Relaxed structures from a DFT study of Hf(MeCp)2Me(OMe) adsorbed on W(110), with half a layer of O in threefold hollows (2×1)

They can include metastable forms and reference structures, such as a clean host or a free molecule. Learned potentials proposed many of the starting structures, and made any amorphous part.

A slab (C14H20HfO13W96), relaxed in r2SCAN+rVV10 with the first 48 atoms held:
144
Lattice="13.7798 0 0 -3.9889 12.308 0 0 0 32" pbc="T T F"
W 4.714 0.513 5
W 11.604 0.513 5
W 0.363 1.538 5
W 7.253 1.538 5
W 2.901 2.564 5
W 9.791 2.564 5
W 5.439 3.59 5
W 12.329 3.59 5
W 1.088 4.615 5
W 7.978 4.615 5
W 3.626 5.641 5
W 10.516 5.641 5
W -0.725 6.667 5
W 6.165 6.667 5
W 1.813 7.692 5
W 8.703 7.692 5
W -2.538 8.718 5
W 4.351 8.718 5
W 0 9.744 5
W 6.89 9.744 5
W 2.538 10.77 5
W 9.428 10.77 5
W -1.813 11.795 5
W 5.077 11.795 5
W 0 0 7.235
W 6.89 0 7.235
W 2.538 1.026 7.235
W 9.428 1.026 7.235
W 5.077 2.051 7.235
W 11.967 2.051 7.235
W 0.725 3.077 7.235
W 7.615 3.077 7.235
W 3.264 4.103 7.235
W 10.154 4.103 7.235
W -1.088 5.128 7.235
W 5.802 5.128 7.235
W 1.45 6.154 7.235
W 8.34 6.154 7.235
W 3.989 7.18 7.235
W 10.879 7.18 7.235
W -0.363 8.205 7.235
W 6.527 8.205 7.235
W 2.176 9.231 7.235
W 9.066 9.231 7.235
W -2.176 10.257 7.235
W 4.714 10.257 7.235
W 0.363 11.282 7.235
W 7.253 11.282 7.235
W 4.692 0.516 9.449
W 11.587 0.518 9.457
W 0.35 1.545 9.497
W 7.24 1.547 9.493
W 2.883 2.567 9.461
W 9.774 2.574 9.456
W 5.427 3.595 9.502
W 12.316 3.596 9.499
W 1.068 4.618 9.457
W 7.962 4.616 9.461
W 3.615 5.643 9.494
W 10.503 5.649 9.499
W -0.743 6.671 9.46
W 6.149 6.668 9.455
W 1.8 7.693 9.493
W 8.692 7.698 9.499
W -2.555 8.723 9.462
W 4.335 8.724 9.466
W -0.007 9.747 9.498
W 6.865 9.755 9.505
W 2.532 10.77 9.469
W 9.412 10.771 9.458
W -1.828 11.8 9.498
W 5.072 11.806 9.501
W 6.754 0.079 11.624
W 13.656 0.043 11.659
W 2.565 1.009 11.712
W 9.455 0.997 11.704
W 4.964 2.093 11.668
W 11.849 2.097 11.66
W 0.751 3.058 11.711
W 7.649 3.061 11.715
W 3.14 4.147 11.663
W 10.04 4.145 11.662
W -1.06 5.111 11.711
W 5.839 5.107 11.714
W 1.33 6.199 11.655
W 8.225 6.194 11.667
W 4.009 7.14 11.692
W 10.909 7.169 11.716
W 6.406 8.24 11.652
W -0.477 8.257 11.661
W 2.205 9.233 11.729
W 9.089 9.213 11.714
W -2.296 10.303 11.666
W 4.6 10.254 11.749
W 0.381 11.271 11.695
W 7.274 11.264 11.707
O 0.909 1.338 12.857
O 7.811 1.331 12.868
O -0.901 3.392 12.861
O 5.983 3.385 12.865
O 4.185 5.436 12.864
O 11.062 5.448 12.858
O 2.379 7.462 12.87
O 9.244 7.492 12.865
O 7.44 9.537 12.873
O 0.536 9.553 12.875
O -1.26 11.601 12.866
O 5.686 11.64 12.903
C 3.565 10.004 13.813
H 2.524 9.694 13.986
H 4.293 9.248 14.119
H 3.785 11.037 14.116
H 1.144 11.635 14.535
H 4.988 7.296 14.87
H 6.709 7.669 14.925
H 6.29 10.407 15.021
H 2.472 6.568 15.227
H -0.222 9.442 15.382
C 5.817 7.544 15.543
H 7.074 0.853 15.581
C 1.481 11.607 15.563
C 5.863 10.112 15.97
C 6.495 0.116 16.121
H 5.967 6.675 16.185
O 2.49 8.344 16.241
C 2.406 6.947 16.251
Hf 3.353 10.046 16.274
C 5.571 8.774 16.358
C -0.176 9.813 16.407
H -1.13 10.3 16.626
C 0.942 10.784 16.571
H 1.451 6.63 16.682
H 3.221 6.509 16.84
C 5.519 10.978 17.03
H 5.639 12.051 17.033
H -0.066 8.964 17.081
C 2.603 12.102 17.486
C 5.034 8.831 17.664
C 1.675 11.058 17.759
C 4.989 10.185 18.082
H 7.272 0.238 18.196
H 4.695 7.981 18.239
H 1.506 10.593 18.721
H 4.653 10.539 19.044

A slab (C14H20HfO13W96), relaxed in r2SCAN+rVV10 with the first 48 atoms held:
144
Lattice="13.7798 0 0 -3.9889 12.308 0 0 0 32" pbc="T T F"
W 4.714 0.513 5
W 11.604 0.513 5
W 0.363 1.538 5
W 7.253 1.538 5
W 2.901 2.564 5
W 9.791 2.564 5
W 5.439 3.59 5
W 12.329 3.59 5
W 1.088 4.615 5
W 7.978 4.615 5
W 3.626 5.641 5
W 10.516 5.641 5
W -0.725 6.667 5
W 6.165 6.667 5
W 1.813 7.692 5
W 8.703 7.692 5
W -2.538 8.718 5
W 4.351 8.718 5
W 0 9.744 5
W 6.89 9.744 5
W 2.538 10.77 5
W 9.428 10.77 5
W -1.813 11.795 5
W 5.077 11.795 5
W 0 0 7.235
W 6.89 0 7.235
W 2.538 1.026 7.235
W 9.428 1.026 7.235
W 5.077 2.051 7.235
W 11.967 2.051 7.235
W 0.725 3.077 7.235
W 7.615 3.077 7.235
W 3.264 4.103 7.235
W 10.154 4.103 7.235
W -1.088 5.128 7.235
W 5.802 5.128 7.235
W 1.45 6.154 7.235
W 8.34 6.154 7.235
W 3.989 7.18 7.235
W 10.879 7.18 7.235
W -0.363 8.205 7.235
W 6.527 8.205 7.235
W 2.176 9.231 7.235
W 9.066 9.231 7.235
W -2.176 10.257 7.235
W 4.714 10.257 7.235
W 0.363 11.282 7.235
W 7.253 11.282 7.235
W 2.517 10.772 9.449
W 4.696 0.515 9.459
W 11.588 0.522 9.455
W 0.349 1.544 9.498
W 7.24 1.544 9.501
W 2.881 2.566 9.456
W 9.775 2.565 9.461
W 5.428 3.592 9.495
W 12.317 3.598 9.499
W 1.07 4.619 9.459
W 7.962 4.618 9.457
W 3.613 5.64 9.492
W 10.505 5.646 9.5
W -0.742 6.673 9.461
W 6.148 6.671 9.47
W 1.808 7.696 9.499
W 8.679 7.703 9.506
W -2.555 8.72 9.458
W 4.344 8.718 9.469
W -0.015 9.748 9.498
W 6.884 9.752 9.501
W 9.411 10.774 9.457
W -1.826 11.802 9.496
W 5.064 11.804 9.491
W 4.577 10.34 11.621
W 6.776 0.042 11.665
W 13.661 0.046 11.66
W 2.564 1.007 11.71
W 9.461 1.01 11.714
W 4.954 2.096 11.662
W 11.854 2.094 11.662
W 0.754 3.06 11.711
W 7.653 3.057 11.716
W 3.143 4.149 11.653
W 10.04 4.142 11.668
W -1.056 5.118 11.714
W 5.825 5.088 11.7
W 1.337 6.207 11.66
W 8.221 6.19 11.66
W 4.023 7.184 11.735
W 10.904 7.162 11.714
W 6.417 8.2 11.745
W -0.483 8.254 11.665
W 2.196 9.222 11.701
W 9.089 9.213 11.706
W -2.298 10.3 11.659
W 0.388 11.266 11.708
W 7.279 11.255 11.699
O 0.913 1.341 12.86
O 7.798 1.334 12.866
O -0.904 3.398 12.858
O 5.995 3.38 12.862
O 4.191 5.408 12.874
O 11.06 5.442 12.862
O 2.344 7.502 12.876
O 9.254 7.489 12.873
O 0.556 9.553 12.87
O 7.497 9.586 12.894
O -1.266 11.596 12.857
O 5.639 11.588 12.87
C 5.31 7.993 13.799
H 4.249 7.752 13.942
H 5.562 9.041 13.995
H 5.982 7.25 14.248
H 2.033 10.814 14.832
H 3.192 6.121 14.919
H 3.502 11.82 14.862
H 6.813 10.828 15.061
H 1.353 8.203 15.155
H 7.939 8.402 15.209
C 2.914 11.086 15.422
O 3.682 9.947 15.695
C 3.434 6.493 15.905
C 6.801 10.179 15.926
C 7.387 8.885 16.003
C 1.378 8.03 16.232
Hf 4.884 8.556 16.183
H 5.332 5.405 16.363
H 2.577 11.546 16.357
H 0.541 7.372 16.48
H 5.202 12.294 16.637
C 4.572 6.109 16.672
C 2.664 7.405 16.654
H 1.215 8.982 16.738
C 6.189 10.472 17.163
C 7.119 8.363 17.28
C 5.514 11.751 17.527
H 7.428 7.396 17.648
C 4.506 6.788 17.902
C 3.356 7.625 17.877
C 6.347 9.328 17.991
H 10.19 0.086 18.084
H 4.637 11.585 18.155
H 5.214 6.713 18.711
H 3.026 8.277 18.674
H 6 9.24 19.011

A slab (C14H20HfO13W96), relaxed in r2SCAN+rVV10 with the first 48 atoms held:
144
Lattice="13.7798 0 0 -3.9889 12.308 0 0 0 32" pbc="T T F"
W 4.714 0.513 5
W 11.604 0.513 5
W 0.363 1.538 5
W 7.253 1.538 5
W 2.901 2.564 5
W 9.791 2.564 5
W 5.439 3.59 5
W 12.329 3.59 5
W 1.088 4.615 5
W 7.978 4.615 5
W 3.626 5.641 5
W 10.516 5.641 5
W -0.725 6.667 5
W 6.165 6.667 5
W 1.813 7.692 5
W 8.703 7.692 5
W -2.538 8.718 5
W 4.351 8.718 5
W 0 9.744 5
W 6.89 9.744 5
W 2.538 10.77 5
W 9.428 10.77 5
W -1.813 11.795 5
W 5.077 11.795 5
W 0 0 7.235
W 6.89 0 7.235
W 2.538 1.026 7.235
W 9.428 1.026 7.235
W 5.077 2.051 7.235
W 11.967 2.051 7.235
W 0.725 3.077 7.235
W 7.615 3.077 7.235
W 3.264 4.103 7.235
W 10.154 4.103 7.235
W -1.088 5.128 7.235
W 5.802 5.128 7.235
W 1.45 6.154 7.235
W 8.34 6.154 7.235
W 3.989 7.18 7.235
W 10.879 7.18 7.235
W -0.363 8.205 7.235
W 6.527 8.205 7.235
W 2.176 9.231 7.235
W 9.066 9.231 7.235
W -2.176 10.257 7.235
W 4.714 10.257 7.235
W 0.363 11.282 7.235
W 7.253 11.282 7.235
W 4.697 0.526 9.443
W 11.588 0.509 9.458
W 0.349 1.54 9.498
W 7.239 1.545 9.496
W 2.883 2.574 9.452
W 9.771 2.566 9.455
W 5.424 3.6 9.496
W 12.315 3.591 9.491
W 1.068 4.615 9.451
W 7.959 4.618 9.457
W 3.61 5.648 9.495
W 10.508 5.648 9.497
W -0.738 6.684 9.485
W 6.147 6.671 9.456
W 1.782 7.71 9.507
W 8.691 7.698 9.494
W -2.526 8.717 9.479
W 4.33 8.721 9.456
W 6.877 9.747 9.5
W -0.007 9.751 9.531
W 2.516 10.777 9.456
W 9.413 10.769 9.456
W -1.824 11.801 9.49
W 5.061 11.798 9.498
W 4.961 2.1 11.647
W 1.335 6.167 11.624
W -2.284 10.279 11.64
W 13.666 0.032 11.663
W 6.775 0.055 11.654
W 2.565 1.017 11.689
W 9.459 1.001 11.708
W 11.846 2.08 11.656
W 0.753 3.051 11.707
W 7.642 3.058 11.709
W 3.147 4.143 11.666
W 10.028 4.133 11.657
W -1.075 5.084 11.69
W 5.827 5.114 11.709
W 8.214 6.193 11.65
W 10.906 7.142 11.706
W 4.009 7.162 11.696
W 6.405 8.246 11.663
W 2.18 9.218 11.709
W 9.097 9.207 11.7
W 4.575 10.293 11.656
W 0.395 11.283 11.688
W 7.284 11.257 11.71
W -0.47 8.15 11.962
O 2.379 7.484 12.847
O 9.258 7.485 12.847
O -1.262 11.63 12.815
O 5.628 11.589 12.849
O 0.908 1.331 12.852
O 7.806 1.344 12.857
O -0.902 3.377 12.854
O 5.981 3.393 12.851
O 4.168 5.444 12.857
O 11.044 5.417 12.858
O 7.435 9.536 12.857
O 0.638 9.72 13.013
O -0.286 7.773 14.011
H -1.123 5.867 14.219
H 4.177 9.076 14.15
H -2.756 10.075 14.189
H 0.481 12.171 14.274
H 0.638 5.974 14.487
H 2.119 11.541 14.489
C -0.323 6.485 14.622
H 10.933 7.267 14.799
H 4.011 10.723 14.8
C 1.13 11.621 14.959
H 2.476 7.172 15.127
C 4.059 9.665 15.064
C -2.226 10.052 15.133
H -1.481 12.13 15.349
Hf 0.301 9.53 15.372
H 4.978 9.526 15.642
H -0.512 6.597 15.688
C 10.823 7.665 15.808
C 2.259 7.955 15.835
C -1.592 11.141 15.761
H 1.249 12.259 15.841
H 9.755 7.853 15.945
C 2.885 9.217 15.859
C -2.206 8.935 16.008
H 11.12 6.896 16.522
C 1.33 7.895 16.908
C 2.324 9.946 16.94
C -1.117 10.692 17.013
H 0.754 7.036 17.21
C -1.505 9.332 17.16
H 2.594 10.954 17.214
C 1.403 9.125 17.606
H -0.579 11.288 17.735
H -1.325 8.703 18.019
H 0.849 9.388 18.491

A slab (C14H20HfO13W96), relaxed in r2SCAN+rVV10 with the first 48 atoms held:
144
Lattice="13.7798 0 0 -3.9889 12.308 0 0 0 32" pbc="T T F"
W 4.714 0.513 5
W 11.604 0.513 5
W 0.363 1.538 5
W 7.253 1.538 5
W 2.901 2.564 5
W 9.791 2.564 5
W 5.439 3.59 5
W 12.329 3.59 5
W 1.088 4.615 5
W 7.978 4.615 5
W 3.626 5.641 5
W 10.516 5.641 5
W -0.725 6.667 5
W 6.165 6.667 5
W 1.813 7.692 5
W 8.703 7.692 5
W -2.538 8.718 5
W 4.351 8.718 5
W 0 9.744 5
W 6.89 9.744 5
W 2.538 10.77 5
W 9.428 10.77 5
W -1.813 11.795 5
W 5.077 11.795 5
W 0 0 7.235
W 6.89 0 7.235
W 2.538 1.026 7.235
W 9.428 1.026 7.235
W 5.077 2.051 7.235
W 11.967 2.051 7.235
W 0.725 3.077 7.235
W 7.615 3.077 7.235
W 3.264 4.103 7.235
W 10.154 4.103 7.235
W -1.088 5.128 7.235
W 5.802 5.128 7.235
W 1.45 6.154 7.235
W 8.34 6.154 7.235
W 3.989 7.18 7.235
W 10.879 7.18 7.235
W -0.363 8.205 7.235
W 6.527 8.205 7.235
W 2.176 9.231 7.235
W 9.066 9.231 7.235
W -2.176 10.257 7.235
W 4.714 10.257 7.235
W 0.363 11.282 7.235
W 7.253 11.282 7.235
W 4.697 0.523 9.454
W 11.587 0.514 9.46
W 0.35 1.544 9.501
W 7.239 1.544 9.498
W 2.885 2.566 9.46
W 9.771 2.565 9.455
W 5.426 3.598 9.498
W 12.318 3.591 9.494
W 1.072 4.618 9.457
W 7.96 4.62 9.459
W 3.614 5.647 9.5
W 10.504 5.641 9.493
W -0.741 6.672 9.467
W 6.147 6.672 9.461
W 1.789 7.704 9.506
W 8.697 7.696 9.499
W -2.545 8.718 9.47
W 4.335 8.72 9.458
W 6.876 9.748 9.499
W -0.006 9.753 9.501
W 2.521 10.774 9.457
W 9.407 10.772 9.451
W -1.826 11.803 9.493
W 5.064 11.801 9.497
W -2.312 10.332 11.625
W 6.771 0.046 11.66
W 13.667 0.041 11.668
W 2.571 1.014 11.712
W 9.454 1.006 11.711
W 4.963 2.096 11.661
W 11.844 2.095 11.663
W 0.761 3.057 11.716
W 7.642 3.059 11.711
W 3.148 4.144 11.668
W 10.031 4.143 11.65
W -1.066 5.089 11.695
W 5.832 5.119 11.714
W 1.328 6.191 11.659
W 8.224 6.206 11.658
W 4.011 7.163 11.714
W 10.91 7.177 11.729
W 6.407 8.251 11.665
W 2.196 9.213 11.706
W 9.088 9.22 11.705
W 4.59 10.3 11.658
W 0.39 11.256 11.7
W 7.279 11.265 11.713
W -0.476 8.201 11.75
O 0.907 1.335 12.864
O 7.802 1.341 12.861
O -0.896 3.383 12.864
O 5.984 3.398 12.858
O 4.168 5.443 12.863
O 11.074 5.399 12.867
O 2.361 7.49 12.875
O 9.243 7.502 12.874
O 7.44 9.547 12.868
O 0.601 9.592 12.896
O -1.255 11.594 12.862
O 5.623 11.594 12.857
C -1.524 8.015 13.819
H 11.364 7.407 14.018
H -1.638 9.07 14.077
H -0.592 7.537 14.167
H -1.389 5.2 14.938
H 9.396 6.317 14.935
H -0.658 10.851 14.935
H 8.556 8.743 15.153
H 9.577 4.617 15.316
H 1.247 9.007 15.359
C 9.588 5.618 15.751
C -1.593 5.616 15.915
C -0.492 10.317 15.861
O 10.345 8.848 16.149
C 8.949 8.966 16.149
C 0.524 9.341 16.091
Hf -1.679 8.123 16.298
H -2.861 11.655 16.304
C 10.893 5.872 16.434
H 8.657 9.985 16.418
H 8.762 5.693 16.459
H 0.441 5.848 16.794
C -0.629 5.952 16.897
H 8.502 8.269 16.866
C -1.224 10.498 17.048
C -2.349 11.455 17.246
C 0.416 8.917 17.423
H 2.018 0.098 17.628
C 11.07 6.386 17.744
H 1.038 8.182 17.909
C -1.323 6.426 18.036
C -0.701 9.584 18.006
H -3.079 11.073 17.96
H 10.272 6.692 18.405
H -0.881 6.746 18.966
H -1.041 9.484 19.027

A slab (C14H20HfO13W96), relaxed in r2SCAN+rVV10 with the first 48 atoms held:
144
Lattice="13.7798 0 0 -3.9889 12.308 0 0 0 32" pbc="T T F"
W 4.714 0.513 5
W 11.604 0.513 5
W 0.363 1.538 5
W 7.253 1.538 5
W 2.901 2.564 5
W 9.791 2.564 5
W 5.439 3.59 5
W 12.329 3.59 5
W 1.088 4.615 5
W 7.978 4.615 5
W 3.626 5.641 5
W 10.516 5.641 5
W -0.725 6.667 5
W 6.165 6.667 5
W 1.813 7.692 5
W 8.703 7.692 5
W -2.538 8.718 5
W 4.351 8.718 5
W 0 9.744 5
W 6.89 9.744 5
W 2.538 10.77 5
W 9.428 10.77 5
W -1.813 11.795 5
W 5.077 11.795 5
W 0 0 7.235
W 6.89 0 7.235
W 2.538 1.026 7.235
W 9.428 1.026 7.235
W 5.077 2.051 7.235
W 11.967 2.051 7.235
W 0.725 3.077 7.235
W 7.615 3.077 7.235
W 3.264 4.103 7.235
W 10.154 4.103 7.235
W -1.088 5.128 7.235
W 5.802 5.128 7.235
W 1.45 6.154 7.235
W 8.34 6.154 7.235
W 3.989 7.18 7.235
W 10.879 7.18 7.235
W -0.363 8.205 7.235
W 6.527 8.205 7.235
W 2.176 9.231 7.235
W 9.066 9.231 7.235
W -2.176 10.257 7.235
W 4.714 10.257 7.235
W 0.363 11.282 7.235
W 7.253 11.282 7.235
W 4.332 8.722 9.45
W 4.694 0.519 9.457
W 11.587 0.515 9.459
W 0.351 1.545 9.501
W 7.238 1.544 9.496
W 2.882 2.573 9.451
W 9.772 2.566 9.456
W 5.426 3.597 9.492
W 12.317 3.594 9.499
W 1.068 4.62 9.461
W 7.961 4.618 9.454
W 3.613 5.644 9.493
W 10.504 5.637 9.488
W -0.745 6.678 9.475
W 6.147 6.668 9.452
W 1.79 7.703 9.506
W 8.696 7.697 9.492
W -2.55 8.721 9.47
W 6.876 9.75 9.494
W -0.012 9.752 9.534
W 2.516 10.773 9.457
W 9.419 10.774 9.463
W -1.824 11.806 9.498
W 5.063 11.801 9.494
W 4.958 2.103 11.649
W 6.392 8.244 11.649
W 4.581 10.308 11.647
W 6.77 0.049 11.653
W 13.661 0.027 11.666
W 2.573 0.994 11.7
W 9.454 1.013 11.71
W 11.846 2.093 11.664
W 0.762 3.051 11.713
W 7.646 3.061 11.708
W 3.148 4.143 11.662
W 10.035 4.162 11.652
W -1.065 5.098 11.717
W 5.83 5.111 11.705
W 1.328 6.198 11.655
W 8.217 6.202 11.653
W 4.015 7.158 11.691
W 10.887 7.172 11.715
W -0.487 8.236 11.727
W 2.203 9.22 11.725
W 9.041 9.219 11.689
W -2.309 10.264 11.699
W 0.388 11.243 11.716
W 7.272 11.274 11.711
O 0.913 1.332 12.849
O 7.801 1.341 12.86
O -0.899 3.382 12.858
O 5.99 3.393 12.853
O 4.172 5.449 12.857
O 11.078 5.422 12.88
O 2.394 7.477 12.853
O 9.205 7.498 12.852
O 7.411 9.546 12.86
O -1.229 11.645 12.87
O 5.61 11.598 12.857
O 0.753 9.581 13.151
C -1.896 8.575 13.499
H -2.377 9.562 13.745
H 11.15 7.865 13.91
H 5.232 0.217 14.194
H -1.04 8.508 14.169
H 0.235 6.706 14.369
H 5.328 9.733 14.468
H 4.761 8.097 14.875
O 3.326 9.581 14.889
H 2.805 6.582 15.085
C 4.643 9.165 15.103
H -1.056 11.478 15.079
C 1.109 12.004 15.134
H 3.943 12.145 15.055
C 0.656 7.105 15.282
Hf 1.441 9.489 15.27
C -0.118 11.458 15.611
C 2.009 7.019 15.669
C 3.515 12.295 16.046
H 4.937 9.337 16.143
C 2.105 11.821 16.114
H 7.548 1.058 16.261
C -0.054 7.778 16.308
H -1.116 7.972 16.336
H 4.14 11.779 16.776
C 2.153 7.631 16.937
C 0.124 10.917 16.878
H 4.247 7.281 17.238
C 1.507 11.092 17.173
C 0.876 8.096 17.324
H -0.607 10.434 17.507
C 3.39 7.688 17.773
H 3.637 8.705 18.087
H 2.009 10.79 18.081
H 0.653 8.594 18.255
H 3.252 7.096 18.681

A slab (C14H20HfO13W96), relaxed in r2SCAN+rVV10 with the first 48 atoms held:
144
Lattice="13.7798 0 0 -3.9889 12.308 0 0 0 32" pbc="T T F"
W 4.714 0.513 5
W 11.604 0.513 5
W 0.363 1.538 5
W 7.253 1.538 5
W 2.901 2.564 5
W 9.791 2.564 5
W 5.439 3.59 5
W 12.329 3.59 5
W 1.088 4.615 5
W 7.978 4.615 5
W 3.626 5.641 5
W 10.516 5.641 5
W -0.725 6.667 5
W 6.165 6.667 5
W 1.813 7.692 5
W 8.703 7.692 5
W -2.538 8.718 5
W 4.351 8.718 5
W 0 9.744 5
W 6.89 9.744 5
W 2.538 10.77 5
W 9.428 10.77 5
W -1.813 11.795 5
W 5.077 11.795 5
W 0 0 7.235
W 6.89 0 7.235
W 2.538 1.026 7.235
W 9.428 1.026 7.235
W 5.077 2.051 7.235
W 11.967 2.051 7.235
W 0.725 3.077 7.235
W 7.615 3.077 7.235
W 3.264 4.103 7.235
W 10.154 4.103 7.235
W -1.088 5.128 7.235
W 5.802 5.128 7.235
W 1.45 6.154 7.235
W 8.34 6.154 7.235
W 3.989 7.18 7.235
W 10.879 7.18 7.235
W -0.363 8.205 7.235
W 6.527 8.205 7.235
W 2.176 9.231 7.235
W 9.066 9.231 7.235
W -2.176 10.257 7.235
W 4.714 10.257 7.235
W 0.363 11.282 7.235
W 7.253 11.282 7.235
W 1.07 4.623 9.443
W -0.741 6.682 9.442
W 9.412 10.771 9.447
W 4.687 0.521 9.476
W 11.592 0.526 9.472
W 0.353 1.547 9.513
W 7.23 1.55 9.499
W 2.891 2.558 9.483
W 9.795 2.566 9.471
W 5.431 3.595 9.504
W 12.318 3.592 9.501
W 7.96 4.617 9.452
W 3.616 5.644 9.497
W 10.505 5.647 9.492
W 6.149 6.674 9.457
W 1.803 7.702 9.493
W 8.691 7.694 9.493
W -2.557 8.72 9.451
W 4.336 8.721 9.457
W 6.877 9.748 9.491
W -0.014 9.751 9.493
W 2.52 10.771 9.456
W -1.831 11.801 9.5
W 5.068 11.801 9.492
W 6.758 0.032 11.65
W 13.653 0.046 11.634
W 10.029 4.146 11.646
W 3.119 4.171 11.646
W 1.344 6.209 11.645
W -2.299 10.306 11.642
W 9.433 0.989 11.688
W 0.735 3.054 11.684
W 7.635 3.055 11.699
W -1.056 5.13 11.669
W 5.828 5.096 11.702
W 8.229 6.183 11.657
W 4.027 7.163 11.712
W 10.907 7.159 11.701
W 6.411 8.247 11.659
W -0.484 8.256 11.654
W 2.213 9.213 11.709
W 9.096 9.193 11.689
W 4.6 10.291 11.664
W 0.373 11.247 11.705
W 7.279 11.261 11.689
W 2.542 1.036 11.81
W 4.95 2.036 11.756
W 11.839 2.033 11.819
O -0.846 3.523 12.84
O 11.083 5.44 12.847
O 7.802 1.326 12.861
O 6.032 3.425 12.88
O 4.183 5.441 12.858
O 2.362 7.492 12.854
O 9.25 7.484 12.853
O 0.557 9.538 12.854
O 7.456 9.546 12.853
O -1.246 11.533 12.892
O 5.635 11.585 12.86
O 0.864 1.322 13.141
C 3.866 1.897 13.726
H 3.043 1.277 14.1
O 11.838 1.615 14.112
H 3.74 2.9 14.143
H 9.203 10.695 14.054
H 4.764 1.442 14.172
H 1.416 4.082 14.253
H 9.788 1.619 14.439
H 10.601 3.186 14.69
C 10.695 2.1 14.816
H -2.096 11.298 14.865
Hf -0.087 1.438 15.031
H -1.124 4.486 15.001
C 9.459 11.215 14.961
H 6.62 11.608 14.955
C 0.951 3.703 15.154
C -3.007 11.506 15.407
C -0.384 3.925 15.551
H 10.782 1.869 15.881
C 7.066 11.377 15.923
C 8.532 11.634 15.943
C 1.578 2.913 16.15
H 6.886 10.314 16.105
H 2.606 2.581 16.151
H 6.545 11.941 16.699
C -3.114 12.128 16.663
C -0.595 3.289 16.8
C 9.283 12.235 16.982
H 11.138 3.848 17.124
C 0.626 2.676 17.164
H 1.701 0.154 17.27
C 11.97 3.401 17.665
H 12.857 0.34 17.89
H 0.795 2.126 18.076
H 11.644 2.436 18.061
H 12.189 4.041 18.523

A slab (C14H20HfO13W96), relaxed in r2SCAN+rVV10 with the first 48 atoms held:
144
Lattice="13.7798 0 0 -3.9889 12.308 0 0 0 32" pbc="T T F"
W 4.714 0.513 5
W 11.604 0.513 5
W 0.363 1.538 5
W 7.253 1.538 5
W 2.901 2.564 5
W 9.791 2.564 5
W 5.439 3.59 5
W 12.329 3.59 5
W 1.088 4.615 5
W 7.978 4.615 5
W 3.626 5.641 5
W 10.516 5.641 5
W -0.725 6.667 5
W 6.165 6.667 5
W 1.813 7.692 5
W 8.703 7.692 5
W -2.538 8.718 5
W 4.351 8.718 5
W 0 9.744 5
W 6.89 9.744 5
W 2.538 10.77 5
W 9.428 10.77 5
W -1.813 11.795 5
W 5.077 11.795 5
W 0 0 7.235
W 6.89 0 7.235
W 2.538 1.026 7.235
W 9.428 1.026 7.235
W 5.077 2.051 7.235
W 11.967 2.051 7.235
W 0.725 3.077 7.235
W 7.615 3.077 7.235
W 3.264 4.103 7.235
W 10.154 4.103 7.235
W -1.088 5.128 7.235
W 5.802 5.128 7.235
W 1.45 6.154 7.235
W 8.34 6.154 7.235
W 3.989 7.18 7.235
W 10.879 7.18 7.235
W -0.363 8.205 7.235
W 6.527 8.205 7.235
W 2.176 9.231 7.235
W 9.066 9.231 7.235
W -2.176 10.257 7.235
W 4.714 10.257 7.235
W 0.363 11.282 7.235
W 7.253 11.282 7.235
W 4.697 0.52 9.453
W 11.589 0.516 9.459
W 0.349 1.547 9.505
W 7.241 1.546 9.496
W 2.883 2.574 9.454
W 9.774 2.569 9.461
W 5.427 3.598 9.496
W 12.318 3.596 9.502
W 1.069 4.622 9.454
W 7.96 4.618 9.457
W 3.611 5.647 9.495
W 10.505 5.644 9.496
W -0.741 6.676 9.465
W 6.147 6.669 9.454
W 1.798 7.7 9.502
W 8.689 7.691 9.485
W -2.558 8.725 9.464
W 4.329 8.721 9.456
W -0.016 9.75 9.514
W 6.88 9.748 9.496
W 2.516 10.773 9.454
W 9.418 10.774 9.477
W -1.83 11.802 9.51
W 5.06 11.801 9.491
W 8.223 6.219 11.649
W 4.564 10.302 11.64
W 6.765 0.044 11.656
W 13.622 0.025 11.701
W 2.567 1.012 11.695
W 9.446 1.015 11.712
W 4.96 2.107 11.655
W 11.858 2.073 11.666
W 0.758 3.055 11.706
W 7.644 3.065 11.711
W 3.147 4.152 11.657
W 10.03 4.154 11.665
W -1.05 5.099 11.712
W 5.835 5.115 11.709
W 1.337 6.191 11.658
W 4.011 7.166 11.704
W 10.903 7.158 11.696
W -0.503 8.263 11.675
W 6.403 8.254 11.658
W 2.179 9.213 11.724
W 9.065 9.227 11.717
W -2.266 10.27 11.713
W 0.388 11.26 11.7
W 7.233 11.267 11.699
O 7.787 1.34 12.858
O 0.944 1.376 12.866
O -0.912 3.38 12.854
O 5.988 3.396 12.858
O 11.075 5.442 12.856
O 4.18 5.451 12.854
O 2.375 7.485 12.872
O 9.28 7.475 12.875
O 7.384 9.55 12.862
O 5.596 11.593 12.854
O -1.19 11.662 12.855
O 0.625 9.502 13.111
C 10.16 10.546 13.507
H 9.801 11.549 13.832
H 9.389 9.865 13.9
H 3.482 9.921 14.12
H -2.724 10.351 14.117
H -1.535 7.248 14.21
H 2.048 12.172 14.543
H 0.994 6.431 14.662
C 2.969 10.194 15.032
C -0.953 7.45 15.097
H 1.888 0.08 15.202
H 3.602 0.492 15.282
C 0.375 6.997 15.34
Hf 0.585 9.501 15.292
C 2.219 11.373 15.252
O -0.851 10.785 15.471
H 10.303 8.314 15.675
C -1.157 12.135 15.691
C -1.43 8.11 16.245
C 2.941 9.42 16.207
H 3.439 8.473 16.343
C -2.792 8.675 16.444
H -2.773 9.767 16.403
C 0.723 7.397 16.641
C 1.748 11.325 16.585
H 2.729 0.019 16.766
H 1.653 7.177 17.14
H 1.144 12.077 17.07
C -0.368 8.129 17.183
C 2.192 10.127 17.188
H 10.591 8.383 17.418
H -0.418 8.562 18.171
C 2.048 9.775 18.631
H 1.976 8.699 18.793
H 1.172 10.249 19.074
H 2.925 10.125 19.182
